Relaxed point defects in CaPrAlO4 (I4mm)

Each is one defect in a periodic cell, named by the atoms that it adds and removes. Nearby atoms may have rearranged, and its site needn't be the most stable one. Unless it was free, the lattice is the bulk crystal's, which may come from another functional.

O in place of one Al atom (Al8Ca9O37Pr9, charge -4, atomic moments summing to 0.9 μB), loosely relaxed in r2SCAN:
63
Lattice="-5.5242 -5.5242 -6.1397 -5.5242 5.5242 -6.1397 5.5242 -5.5242 -6.1397" pbc="T T T"
Ca -5.522 -5.503 -18.318
Pr -5.524 -5.445 -14.952
O -3.6 -7.224 -14.631
O -7.423 -3.61 -14.587
O -3.619 -3.615 -14.584
O -5.523 -5.301 -12.748
O -1.723 -9.231 -12.552
O -1.815 -5.437 -12.485
O -5.522 -1.89 -12.519
O -9.258 -1.783 -12.475
O -1.783 -1.78 -12.475
Ca -7.569 -0.074 -12.297
Ca -3.473 -0.073 -12.295
Ca 0.004 -7.323 -12.233
Ca -3.797 -6.958 -12.164
Ca 0.003 -3.581 -12.16
Ca -7.196 -3.735 -12.145
Ca -3.851 -3.74 -12.143
Al -1.86 -9.143 -10.702
Al -1.822 -5.47 -10.575
Al -1.844 -1.788 -10.551
Al -5.521 -1.723 -10.632
O -1.839 -7.333 -10.519
O -3.6 -5.441 -10.452
Al -9.198 -1.788 -10.549
O -7.366 -1.743 -10.509
O -3.676 -1.744 -10.51
O -9.221 0.074 -10.488
O -1.823 0.073 -10.488
O 0.003 -9.124 -10.446
O 0.003 -5.506 -10.443
O -1.797 -3.618 -10.399
O -5.521 -3.492 -10.395
O 0.003 -1.781 -10.417
O -5.519 0.065 -10.299
Pr -7.257 -3.697 -8.804
Pr -3.781 -3.703 -8.804
Pr 0.007 -7.334 -8.735
Pr -0.001 -3.625 -8.686
Pr -7.333 0.116 -8.727
Pr -3.705 0.118 -8.726
O -1.863 -5.544 -8.469
O 1.87 -5.542 -8.468
O -1.922 -1.704 -8.491
O -5.516 -1.754 -8.351
O -5.523 -5.517 -8.214
O -5.521 1.865 -8.218
O 0.006 -2.701 -6.59
O 0.003 -4.695 -6.502
O -3.799 -3.71 -6.415
O -3.701 0.094 -6.344
Ca -1.712 -1.427 -6.022
Al 0.003 -3.692 -4.863
Al -3.658 -3.618 -4.567
O -1.828 -3.691 -4.521
O 1.833 -3.688 -4.519
O -3.678 -1.809 -4.382
Al -3.696 0.054 -4.435
O -1.918 0.086 -4.309
O -3.721 1.907 -4.256
O 0 -1.967 -4.226
Pr -1.727 -1.78 -2.682
Pr 1.727 -1.775 -2.684

Ca in place of one O atom (Al9Ca10O35Pr9, charge +2), loosely relaxed in r2SCAN:
63
Lattice="-5.5242 -5.5242 -6.1397 -5.5242 5.5242 -6.1397 5.5242 -5.5242 -6.1397" pbc="T T T"
Pr -5.509 -5.525 -14.974
O -3.676 -3.672 -14.673
O -1.797 -8.933 -12.609
O -5.494 -5.524 -12.624
O -1.797 -2.117 -12.609
O -9.111 -1.82 -12.557
O -5.588 -1.842 -12.556
O -1.839 -5.523 -12.542
Ca -7.341 -3.652 -12.362
Ca -3.625 -7.356 -12.317
Ca -3.625 -3.694 -12.317
Ca -10.552 0 -12.159
Ca -4.237 0 -12.216
Al -5.506 -5.524 -10.807
O -1.787 0 -10.798
Al -1.812 -9.181 -10.709
Al -1.811 -1.867 -10.709
O 0.041 -9.213 -10.569
Al -1.816 -5.524 -10.643
Al -9.171 -1.873 -10.641
Al -5.514 -1.871 -10.629
O -3.668 -1.813 -10.594
O 0.041 -1.835 -10.568
O -1.817 -7.357 -10.482
O -3.689 -5.524 -10.474
O 0.049 -5.523 -10.524
O -5.492 -3.708 -10.525
O -1.817 -3.691 -10.48
O -7.344 -1.857 -10.52
O -9.116 0.001 -10.484
O -5.586 0.001 -10.485
Pr -7.353 -3.554 -8.931
Pr -3.624 -7.4 -8.823
Pr 0.02 -7.365 -8.824
Pr -3.632 -3.65 -8.824
Pr 0.028 -3.681 -8.824
Pr -7.347 0.001 -8.774
Pr -3.642 0.001 -8.841
O -1.817 -1.77 -8.567
O -1.813 1.766 -8.567
O -1.796 -5.522 -8.493
O -5.484 -1.838 -8.547
O 1.85 -1.849 -8.532
O -5.485 1.84 -8.546
O 1.88 -5.525 -8.307
Ca 3.651 -5.525 -6.925
O -3.638 0.001 -6.49
O -3.588 -3.704 -6.418
O -0.062 -3.681 -6.417
Ca -1.848 -5.525 -6.155
Ca -1.817 -1.872 -6.221
Ca -5.523 -1.833 -6.183
Ca -5.522 1.834 -6.183
Al -3.647 0.001 -4.657
Al -3.646 -3.65 -4.502
Al 0.01 -3.653 -4.489
O 1.855 -3.711 -4.454
O -1.819 -3.665 -4.381
O -3.658 -1.816 -4.41
O 0.033 -1.815 -4.384
O -1.809 0 -4.371
O -3.656 1.817 -4.411
Pr -1.828 -1.97 -2.792

Ca in place of one O atom (Al9Ca10O35Pr9, charge +4), loosely relaxed in r2SCAN:
63
Lattice="-5.5242 -5.5242 -6.1397 -5.5242 5.5242 -6.1397 5.5242 -5.5242 -6.1397" pbc="T T T"
Pr -5.463 -5.526 -15.151
O -3.749 -3.725 -14.584
O -1.868 -9.159 -12.615
O -1.87 -1.892 -12.616
O -1.787 -5.525 -12.515
O -9.185 -1.753 -12.537
O -5.545 -1.713 -12.512
Ca -7.328 -0.003 -12.258
Ca -3.553 -7.442 -12.242
Ca -3.552 -3.609 -12.243
Ca -7.41 -3.084 -12.18
Al -1.821 -9.223 -10.81
Al -1.822 -1.829 -10.81
O -5.536 -3.739 -10.73
O -3.701 -5.526 -10.606
Al -1.816 -5.526 -10.619
Al -5.478 -1.828 -10.587
O -0.017 -1.832 -10.551
O -1.835 -0.001 -10.558
O -0.017 -9.218 -10.549
O -1.822 -7.404 -10.452
O 0.013 -5.526 -10.464
O -1.822 -3.648 -10.453
O -3.631 -1.856 -10.486
O -9.218 -0.002 -10.505
O -7.362 -1.771 -10.407
O -5.482 -0.001 -10.424
Al -5.494 -5.526 -10.33
Pr -3.715 -0.005 -8.867
Pr -3.636 -7.378 -8.78
Pr 0.015 -7.365 -8.777
Pr -7.39 -3.656 -8.791
Pr -3.639 -3.67 -8.782
Pr 0.02 -3.686 -8.777
Pr -7.367 0 -8.734
O -5.492 -5.528 -8.52
O -1.887 -5.524 -8.499
O 1.892 -5.529 -8.533
O -5.473 -1.943 -8.536
O -5.468 1.94 -8.535
O 1.777 -1.802 -8.443
O -1.708 -1.677 -8.175
O -1.707 1.667 -8.172
Ca -1.654 -0.005 -6.671
O -3.663 -3.775 -6.397
O -0.02 -3.816 -6.372
O -3.778 -0.003 -6.405
Ca -5.434 -5.525 -6.203
Ca 1.776 -5.526 -6.189
Ca -5.49 -1.807 -6.149
Ca -5.491 1.801 -6.149
Ca -1.886 -2.449 -6.042
O -0.014 -1.788 -4.594
Al -3.711 -3.711 -4.464
Al -3.69 -0.002 -4.461
Al -3.711 3.707 -4.467
Al 0.046 -3.699 -4.448
O -3.658 -1.875 -4.38
O -1.803 0 -4.449
O -3.659 1.872 -4.381
O -1.838 -3.757 -4.268
O 1.893 -3.67 -4.345
Pr -1.862 -1.873 -2.651

Ca in place of one O atom (Al9Ca10O35Pr9, charge -2), loosely relaxed in r2SCAN:
63
Lattice="-5.5242 -5.5242 -6.1397 -5.5242 5.5242 -6.1397 5.5242 -5.5242 -6.1397" pbc="T T T"
Pr -5.109 -5.527 -14.826
O -3.557 -7.487 -14.637
O -3.555 -3.567 -14.639
O -1.756 -9.197 -12.537
O -1.712 -5.527 -12.457
O -1.757 -1.854 -12.539
O -9.189 -1.763 -12.519
O -5.539 -1.713 -12.523
Ca -3.637 -7.371 -12.269
Ca -3.639 -3.684 -12.272
Ca -3.654 -0.003 -12.281
Ca 0.011 -7.355 -12.236
Ca 0.01 -3.698 -12.234
Ca -7.326 -3.251 -12.2
Ca -7.341 -0.001 -12.243
Ca 0.003 -0.003 -12.24
Al -5.484 -5.525 -10.664
Al -1.786 -5.525 -10.556
O -3.668 -1.857 -10.583
Al -9.188 -1.836 -10.611
Al -5.486 -1.822 -10.622
Al -1.821 -1.821 -10.632
O -1.872 -0.002 -10.568
O 0.019 -9.2 -10.466
O -1.804 -7.38 -10.471
O -3.649 -5.524 -10.505
O -5.513 -3.667 -10.526
O -1.805 -3.671 -10.474
O 0.021 -1.853 -10.471
O -7.328 -1.788 -10.509
O -9.152 -0.001 -10.51
O -5.478 -0.001 -10.508
O 0.05 -5.525 -10.442
Pr -3.664 -7.366 -8.763
Pr -7.335 -3.665 -8.758
Pr -3.664 -3.684 -8.763
Pr -3.84 -0.003 -8.829
Pr 0.048 -7.423 -8.712
Pr 0.047 -3.628 -8.712
Pr -7.319 -0.005 -8.615
O -1.851 -5.525 -8.469
O 1.988 -5.526 -8.507
O -5.481 -1.905 -8.474
O -5.481 1.898 -8.472
O -2.053 -1.897 -8.408
O -2.059 1.894 -8.401
Ca -1.599 -0.002 -7.086
O -3.669 -3.761 -6.379
O -0.014 -3.813 -6.383
O -3.849 -0.009 -6.446
Ca -1.806 -2.274 -6.059
O -1.797 -0.004 -4.694
Al -3.654 -0.001 -4.56
Al -3.663 -3.691 -4.468
Al 0.038 -3.704 -4.482
Al 3.703 -3.707 -4.494
O -1.804 -3.738 -4.37
O 1.858 -3.672 -4.442
O 0.014 -1.86 -4.384
O -3.631 -1.847 -4.428
O -3.626 1.844 -4.435
Pr -1.81 -1.863 -2.621
O -0.062 -0.002 -2.397

Ca in place of one O atom (Al9Ca10O35Pr9, charge -4), loosely relaxed in r2SCAN:
63
Lattice="-5.5242 -5.5242 -6.1397 -5.5242 5.5242 -6.1397 5.5242 -5.5242 -6.1397" pbc="T T T"
O -7.302 -3.741 -14.685
O -3.756 -3.753 -14.611
O -1.56 -5.524 -12.629
O -1.99 -9.046 -12.484
O -1.99 -1.998 -12.484
O -5.521 -1.881 -12.5
Ca -3.709 -3.515 -12.282
Ca -10.93 -0.005 -12.218
Ca -7.405 0.002 -12.186
Ca -3.682 0.001 -12.23
O -3.764 -5.524 -11.21
Al -1.903 -5.524 -10.847
Al -1.866 -9.173 -10.629
O -0.014 -9.171 -10.572
O -5.538 -3.765 -10.616
Al -5.521 -1.875 -10.579
Al -1.867 -1.875 -10.63
O -0.016 -1.878 -10.571
O -5.533 0 -10.557
O -1.855 0 -10.613
O -1.89 -7.303 -10.508
O -0.025 -5.523 -10.501
O -1.893 -3.744 -10.508
O -3.701 -1.828 -10.482
O -9.186 0 -10.512
O -7.341 -1.858 -10.419
Ca -4.912 -5.528 -9.062
Pr -0.053 0 -8.898
Pr -7.329 -0.001 -8.757
Pr -0.057 -7.301 -8.714
Pr -0.057 -3.745 -8.715
Pr -3.701 0.002 -8.724
Pr -7.366 -3.673 -8.645
Pr -3.467 -7.479 -8.496
Pr -3.474 -3.57 -8.5
O -5.513 -1.758 -8.48
O -1.779 -1.784 -8.541
O 1.765 -1.77 -8.47
O -5.514 1.758 -8.483
O 1.797 -5.524 -8.411
O -1.641 -5.523 -8.286
O -0.472 0.005 -6.712
O 0.002 -3.645 -6.362
O -3.704 0.004 -6.36
O -3.525 -3.526 -6.198
O -3.531 3.525 -6.195
Ca 1.814 -2.009 -6.141
Ca -1.94 -1.861 -6.103
Ca -5.488 -1.848 -6.128
Ca -5.486 1.847 -6.13
Ca -1.94 1.863 -6.102
Al -0.095 0.002 -5.073
O -0.018 -1.758 -4.483
Al -3.667 -3.641 -4.377
Al 0.003 -3.648 -4.438
Al -3.695 0.001 -4.435
O -1.834 0.001 -4.404
Al -3.668 3.641 -4.374
O -1.817 -3.666 -4.278
O 1.823 -3.693 -4.343
O -3.701 -1.809 -4.279
O -3.701 1.809 -4.273
Pr -1.848 -1.847 -2.508

Ca in place of one O atom (Al9Ca10O35Pr9, charge +3, atomic moments summing to 0.3 μB), loosely relaxed in r2SCAN:
63
Lattice="-5.5242 -5.5242 -6.1397 -5.5242 5.5242 -6.1397 5.5242 -5.5242 -6.1397" pbc="T T T"
Pr -5.418 -5.525 -15.11
O -3.703 -3.691 -14.627
O -1.85 -9.164 -12.602
O -1.851 -1.886 -12.602
O -1.809 -5.525 -12.508
O -9.173 -1.762 -12.527
O -5.524 -1.753 -12.514
Ca -3.612 -7.393 -12.257
Ca -3.612 -3.66 -12.257
Ca -7.334 -0.002 -12.255
Ca -7.366 -3.126 -12.16
Al -1.821 -9.218 -10.784
Al -1.821 -1.834 -10.784
Al -1.824 -5.526 -10.612
O -5.523 -3.691 -10.581
Al -5.474 -1.826 -10.579
O -0.009 -9.204 -10.529
O -1.826 -7.395 -10.458
O -3.689 -5.525 -10.535
O -1.825 -3.656 -10.458
O -3.633 -1.848 -10.496
O -0.009 -1.847 -10.53
O -9.214 -0.002 -10.5
O -5.482 -0.002 -10.462
O -1.823 -0.002 -10.545
Al -5.498 -5.526 -10.405
O 0.011 -5.526 -10.444
O -7.352 -1.765 -10.425
Pr -3.752 -0.004 -8.881
Pr -3.638 -7.387 -8.776
Pr 0.017 -7.368 -8.782
Pr -7.379 -3.663 -8.784
Pr -3.639 -3.663 -8.777
Pr 0.022 -3.685 -8.782
Pr -7.352 -0.002 -8.732
O -1.863 -5.525 -8.477
O 1.93 -5.528 -8.539
O -5.48 -1.879 -8.512
O 1.82 -1.836 -8.486
O -5.478 1.874 -8.511
O -1.776 -1.745 -8.228
O -1.778 1.739 -8.228
Ca -1.73 -0.003 -6.814
O -3.649 -3.766 -6.387
O 0.001 -3.774 -6.374
O -3.863 -0.004 -6.423
Ca -5.45 -5.526 -6.189
Ca 1.803 -5.527 -6.184
Ca -5.502 -1.803 -6.145
Ca -5.501 1.797 -6.145
Ca -1.842 -2.402 -6.02
O -1.795 -0.002 -4.573
Al -3.699 -3.701 -4.461
Al -3.686 -0.002 -4.5
Al -3.699 3.697 -4.461
Al 0.05 -3.702 -4.44
O 1.891 -3.68 -4.355
O -3.646 -1.862 -4.391
O 0.002 -1.836 -4.442
O -3.646 1.858 -4.393
O -1.828 -3.763 -4.286
Pr -1.85 -1.866 -2.645
O -0.025 -0.002 -2.39

Ca in place of one O atom (Al9Ca10O35Pr9, charge -1, atomic moments summing to 0.6 μB), loosely relaxed in r2SCAN:
63
Lattice="-5.5242 -5.5242 -6.1397 -5.5242 5.5242 -6.1397 5.5242 -5.5242 -6.1397" pbc="T T T"
Ca -5.515 -5.526 -18.386
Pr -5.131 -5.527 -14.845
O -3.558 -7.486 -14.639
O -3.556 -3.57 -14.639
O -1.756 -9.216 -12.535
O -1.724 -5.527 -12.489
O -9.191 -1.759 -12.512
O -1.758 -1.834 -12.535
O -5.533 -1.713 -12.52
Ca -3.632 -7.387 -12.265
Ca 0.012 -7.355 -12.25
Ca -3.635 -3.666 -12.266
Ca 0.01 -3.698 -12.249
Ca -7.335 -3.237 -12.197
Ca -7.344 -0.002 -12.25
Al -5.48 -5.526 -10.677
Al -1.814 -9.226 -10.634
Al -1.792 -5.526 -10.592
Al -9.191 -1.844 -10.604
Al -5.486 -1.826 -10.614
O -3.663 -1.845 -10.568
Al -1.814 -1.826 -10.631
O -1.807 -7.379 -10.478
O -3.651 -5.526 -10.523
O 0.046 -5.526 -10.454
O -5.509 -3.669 -10.515
O -1.808 -3.673 -10.479
O 0.023 -1.86 -10.451
O -7.33 -1.788 -10.493
O -9.148 -0.002 -10.487
O -5.489 -0.001 -10.482
O -1.846 -0.002 -10.498
O 0.023 -9.193 -10.449
Pr -3.805 0 -8.859
Pr -3.66 -7.356 -8.766
Pr -7.334 -3.69 -8.765
Pr -3.659 -3.698 -8.766
Pr 0.049 -7.392 -8.721
Pr 0.046 -3.662 -8.723
Pr -7.318 -0.003 -8.672
O -1.847 -5.526 -8.468
O 1.975 -5.523 -8.498
O -5.492 -1.874 -8.481
O -5.494 1.87 -8.478
O -2.055 -1.891 -8.391
O -2.059 1.889 -8.387
Ca -1.614 0.001 -7.069
O -3.85 -0.007 -6.462
O -3.669 -3.769 -6.372
O -0.01 -3.813 -6.381
Ca 1.875 -5.527 -6.143
Ca -1.814 -2.288 -6.057
O -1.794 -0.002 -4.699
Al -3.658 -0.002 -4.588
Al -3.667 -3.684 -4.463
Al 0.038 -3.701 -4.477
O -1.806 -3.739 -4.355
O 1.861 -3.682 -4.43
O 0.014 -1.859 -4.375
O -3.626 -1.841 -4.427
O -3.626 1.837 -4.43
Pr -1.814 -1.837 -2.625
O -0.056 -0.002 -2.388

Ca in place of one O atom (Al9Ca10O35Pr9, charge -3, atomic moments summing to 0.5 μB), loosely relaxed in r2SCAN:
63
Lattice="-5.5242 -5.5242 -6.1397 -5.5242 5.5242 -6.1397 5.5242 -5.5242 -6.1397" pbc="T T T"
Ca -5.521 -5.523 -18.308
O -3.75 -3.75 -14.633
O -1.718 -5.526 -12.59
O -2.018 -2.011 -12.496
O -5.518 -1.921 -12.508
O -9.019 -2.003 -12.402
Ca 0.006 -7.357 -12.271
Ca -3.687 -3.608 -12.278
Ca -7.396 0 -12.22
Ca -3.692 0 -12.249
O -3.745 -5.523 -10.919
Al -1.868 -9.176 -10.66
Al -1.882 -5.524 -10.735
Al -1.868 -1.871 -10.66
O -0.013 -9.186 -10.6
Al -5.524 -1.871 -10.597
O -0.013 -1.861 -10.601
O -9.19 0.001 -10.562
O -5.53 0 -10.596
O -1.864 0.001 -10.625
O -1.864 -7.332 -10.484
O -0.02 -5.524 -10.538
O -5.536 -3.771 -10.534
O -1.865 -3.716 -10.487
O -3.7 -1.84 -10.47
O -7.343 -1.856 -10.442
Ca -4.938 -5.526 -8.891
Pr -0.036 0.001 -8.888
Pr -7.339 -0.001 -8.766
Pr -0.034 -7.32 -8.725
Pr -0.035 -3.727 -8.726
Pr -3.706 0.002 -8.73
Pr -3.491 -3.477 -8.535
O -1.77 -1.758 -8.513
O 1.77 -1.773 -8.493
O -5.529 -1.723 -8.476
O -5.53 1.724 -8.475
O -1.77 1.757 -8.513
O -1.683 -5.524 -8.377
O 1.782 -5.524 -8.433
O -0.239 0.002 -6.66
O 0.005 -3.602 -6.369
O 3.508 -3.51 -6.355
O -3.7 0.002 -6.383
O -3.497 -3.522 -6.264
Ca 1.836 -1.916 -6.137
Ca -1.897 -1.847 -6.099
Ca -5.518 1.832 -6.132
Ca -1.897 1.847 -6.097
Al -0.077 0.001 -4.979
Al 0 -3.652 -4.458
Al -3.699 0 -4.474
O -1.839 0.001 -4.452
Al -3.663 -3.647 -4.426
O -0.014 -1.752 -4.397
Al -3.663 3.648 -4.425
O -1.818 -3.667 -4.303
O 1.824 -3.683 -4.331
O -3.706 -1.815 -4.311
O -3.706 1.816 -4.309
Pr -1.879 -1.866 -2.522
Pr -1.877 1.869 -2.52
Pr 2.034 -2.047 -2.393

Ca in place of one Pr atom (Al9Ca10O36Pr8, charge -1), loosely relaxed in r2SCAN:
63
Lattice="-5.5242 -5.5242 -6.1397 -5.5242 5.5242 -6.1397 5.5242 -5.5242 -6.1397" pbc="T T T"
O -7.42 -3.62 -14.619
O -3.634 -3.639 -14.618
O -1.846 -5.525 -12.558
O -5.521 -1.849 -12.559
O -1.833 -9.213 -12.542
O -9.22 -1.825 -12.541
O -1.83 -1.834 -12.541
Ca -3.692 -7.355 -12.297
Ca 0.002 -7.391 -12.265
Ca -3.687 -3.693 -12.295
Ca 0.002 -3.66 -12.266
Ca -7.387 -0.001 -12.266
Ca -3.656 -0.002 -12.268
Ca -0.005 0.001 -12.224
Al -1.843 -5.524 -10.671
Al -5.524 -1.843 -10.672
Al -1.834 -1.834 -10.629
O 0 -9.196 -10.488
O -1.843 -7.36 -10.522
O -3.686 -5.525 -10.519
O 0 -5.523 -10.505
O -5.525 -3.687 -10.52
O -1.842 -3.688 -10.523
O 0 -1.852 -10.49
O -7.359 -1.842 -10.523
O -3.689 -1.845 -10.521
O -9.198 0 -10.491
O -5.52 0 -10.505
O -1.854 0 -10.491
Pr 0.013 -7.38 -8.785
Pr -3.694 -7.345 -8.783
Pr -7.358 -3.678 -8.78
Pr -3.69 -3.704 -8.785
Pr 0 -3.665 -8.78
Pr -7.382 -0.002 -8.783
Pr -3.656 0.002 -8.783
Ca -0.009 -0.001 -8.8
O -1.845 -5.529 -8.463
O 1.859 -5.519 -8.466
O -5.516 -1.851 -8.464
O -1.898 -1.9 -8.48
O 1.89 -1.891 -8.481
O -5.519 1.851 -8.464
O -3.695 -3.697 -6.401
O 0.004 -3.677 -6.42
O -3.674 -0.001 -6.419
O -0.003 0.003 -6.441
Ca -1.833 -1.838 -6.157
Ca -1.839 1.838 -6.156
Al 0.001 0 -4.573
Al -3.69 -3.689 -4.488
Al -0.001 -3.681 -4.534
Al 3.69 -3.69 -4.491
Al -3.681 0 -4.532
Al -3.689 3.69 -4.489
O -1.836 -3.682 -4.383
O 1.835 -3.678 -4.382
O -3.678 -1.835 -4.386
O -0.002 -1.838 -4.378
O -1.837 0.001 -4.378
O -3.68 1.836 -4.382
Pr -1.842 -1.843 -2.641
O -0.013 0 -2.296

Ca in place of one Al atom (Al8Ca10O36Pr9, charge -1), loosely relaxed in r2SCAN:
63
Lattice="-5.5242 -5.5242 -6.1397 -5.5242 5.5242 -6.1397 5.5242 -5.5242 -6.1397" pbc="T T T"
Ca -5.52 -5.525 -18.374
Pr -5.516 -5.524 -15.016
O -3.668 -3.665 -14.63
O -1.867 -9.18 -12.554
O -1.905 -5.527 -12.558
O -5.522 -1.905 -12.56
O -1.865 -1.872 -12.553
Ca 0.002 -7.402 -12.263
Ca -3.649 -3.656 -12.304
Ca 0.003 -3.651 -12.262
Ca -7.398 -0.001 -12.261
Ca -3.645 -0.002 -12.262
Al -1.84 -9.207 -10.663
Al -1.779 -5.527 -10.703
Al -9.203 -1.844 -10.656
Al -5.521 -1.783 -10.704
Al -1.84 -1.844 -10.659
O 0.002 -5.526 -10.579
O -5.522 -0.001 -10.578
O 0.002 -9.211 -10.541
O -1.803 -7.378 -10.519
O -1.801 -3.674 -10.521
O -7.373 -1.805 -10.521
O -3.669 -1.805 -10.521
O 0.002 -1.838 -10.541
O -9.211 -0.001 -10.544
O -1.832 -0.001 -10.544
O -5.521 -3.485 -10.36
O -3.479 -5.523 -10.349
Pr -3.665 -7.382 -8.783
Pr -0.002 -7.352 -8.77
Pr -3.668 -3.661 -8.783
Pr 0.006 -3.702 -8.771
Pr -7.359 -0.002 -8.77
Pr -3.689 -0.01 -8.77
O -1.846 -1.857 -8.494
O 1.858 -1.861 -8.498
O -1.85 1.848 -8.487
O -1.709 -5.523 -8.38
O 1.716 -5.528 -8.383
O -5.527 -1.711 -8.384
O -5.52 1.7 -8.382
O -5.52 -5.521 -8.289
O 0.018 -0.031 -6.667
O -3.652 -3.655 -6.413
O 0.004 -3.62 -6.419
O -3.617 -0.002 -6.42
O -3.653 3.653 -6.412
Ca -1.862 -1.871 -6.167
Ca 1.867 -1.867 -6.171
Ca -1.872 1.871 -6.161
Al 0.003 -3.744 -4.564
Al -3.74 -0.002 -4.565
Al -3.679 -3.682 -4.52
Ca 0.003 -0.002 -4.549
O -1.849 -3.721 -4.38
O 1.855 -3.723 -4.378
O -3.717 -1.853 -4.38
O -3.717 1.85 -4.384
O 0.004 -2.044 -4.209
O -2.039 -0.001 -4.218
Pr -1.848 -1.855 -2.645
Pr -1.852 1.853 -2.645

Pr in place of one O atom (Al9Ca9O35Pr10, charge +1), loosely relaxed in r2SCAN:
63
Lattice="-5.5242 -5.5242 -6.1397 -5.5242 5.5242 -6.1397 5.5242 -5.5242 -6.1397" pbc="T T T"
O -3.7 -7.306 -14.669
O -3.697 -3.743 -14.669
O -1.953 -8.84 -12.58
O -1.956 -2.205 -12.581
O -9.027 -1.84 -12.558
O -5.555 -1.835 -12.585
O -1.905 -5.524 -12.528
Ca -7.356 -3.677 -12.363
Ca -3.667 -7.313 -12.301
Ca -3.668 -3.735 -12.3
Ca -10.434 0.002 -12.233
Ca -4.087 -0.001 -12.239
O -1.806 0.001 -10.92
Al -1.835 -9.183 -10.737
Al -9.168 -1.857 -10.666
Al -1.834 -1.865 -10.738
Al -5.493 -1.839 -10.716
O 0.033 -9.21 -10.627
Al -1.835 -5.523 -10.619
O 0.043 -5.524 -10.584
O -5.518 -3.668 -10.553
O 0.033 -1.837 -10.628
O -1.826 -7.352 -10.461
O -3.725 -5.524 -10.451
O -1.826 -3.694 -10.462
O -7.326 -1.777 -10.543
O -3.676 -1.815 -10.541
O -9.126 0 -10.499
O -5.536 0 -10.549
Pr -7.297 -3.345 -8.879
Pr 0.021 -7.36 -8.83
Pr 0.019 -3.688 -8.83
Pr -3.664 -3.639 -8.797
Pr -7.336 -0.002 -8.762
Pr -3.656 0.001 -8.792
Pr -0.004 0.001 -8.846
O -1.801 -1.734 -8.578
O -1.799 1.736 -8.578
O -1.792 -5.525 -8.505
O -5.458 -1.744 -8.475
O -5.46 1.745 -8.473
O 1.671 -5.523 -8.415
Pr 3.897 -5.522 -7.285
O -3.502 -3.683 -6.419
O -0.028 -3.687 -6.447
O -3.477 0 -6.379
O -0.09 0.001 -6.419
Ca -1.786 -5.524 -6.181
Ca -1.833 -1.847 -6.224
Ca -5.522 -1.841 -6.139
Ca -5.522 1.842 -6.139
Al 0.031 -3.685 -4.579
Al -0.016 0 -4.58
Al -3.644 -3.667 -4.526
Al -3.612 0 -4.479
O -1.801 -3.746 -4.404
O 1.849 -3.708 -4.401
O 0.006 -1.856 -4.414
O -3.622 -1.841 -4.393
O -3.622 1.841 -4.394
O -1.766 0 -3.995
Pr -1.774 -2.177 -2.739
Pr 1.858 -1.887 -2.658

Pr in place of one O atom (Al9Ca9O35Pr10, charge +3), loosely relaxed in r2SCAN:
63
Lattice="-5.5242 -5.5242 -6.1397 -5.5242 5.5242 -6.1397 5.5242 -5.5242 -6.1397" pbc="T T T"
O -3.652 -7.265 -14.667
O -7.356 -3.684 -14.703
O -3.69 -3.684 -14.694
O -5.528 -1.833 -12.594
O -1.874 -5.379 -12.492
O -1.88 -1.99 -12.493
Ca -0.005 -6.568 -12.257
Ca -3.636 -3.682 -12.309
Ca -0.005 -0.815 -12.265
Ca 0.002 -3.686 -12.177
Al -5.527 -1.833 -10.789
O -9.342 0.042 -10.658
O -1.712 0.034 -10.651
O -1.719 -7.397 -10.642
O -3.716 -5.563 -10.484
Al -1.885 -5.51 -10.537
O -5.53 -3.681 -10.507
Al -9.165 -1.854 -10.539
Al -1.885 -1.854 -10.538
O -7.336 -1.795 -10.478
O -3.716 -1.798 -10.484
O 0.001 -5.405 -10.404
O -1.886 -3.682 -10.405
O 0.001 -1.961 -10.405
O -5.524 -0.016 -10.436
Pr -3.652 -3.678 -8.872
Pr -0.006 -7.357 -8.795
Pr -0.007 -0.004 -8.798
Pr -0.003 -3.683 -8.713
Pr -7.342 0.002 -8.744
Pr -3.696 0.006 -8.749
O -1.872 -5.62 -8.528
O 1.874 -5.619 -8.525
O -1.871 -1.741 -8.531
O -5.523 1.843 -8.353
O -5.523 -5.455 -8.162
O -5.524 -1.913 -8.162
O -3.254 -3.676 -6.5
O 3.289 -3.678 -6.463
O -0.003 -0.002 -6.456
Pr -5.495 -3.688 -6.392
O 0.005 -3.684 -6.361
O -3.653 0.146 -6.351
O -3.647 3.534 -6.353
Ca -1.838 -5.508 -6.157
Ca 1.834 -5.512 -6.156
Ca -1.834 -1.852 -6.157
Ca 1.832 -1.85 -6.156
Ca -1.888 1.841 -6.169
Al -0.002 -0.005 -4.651
Al 0.001 -3.682 -4.497
O -3.811 -1.88 -4.508
Al 3.551 -3.682 -4.36
Al -3.64 0.014 -4.397
Al -3.552 -3.682 -4.318
O -1.795 -3.684 -4.255
O 1.794 -3.683 -4.257
O 0.001 -1.824 -4.301
O -1.811 -0.041 -4.339
O -3.635 1.842 -4.261
Pr -1.869 1.846 -2.719
Pr -1.816 -1.842 -2.607
Pr 1.825 -1.845 -2.611
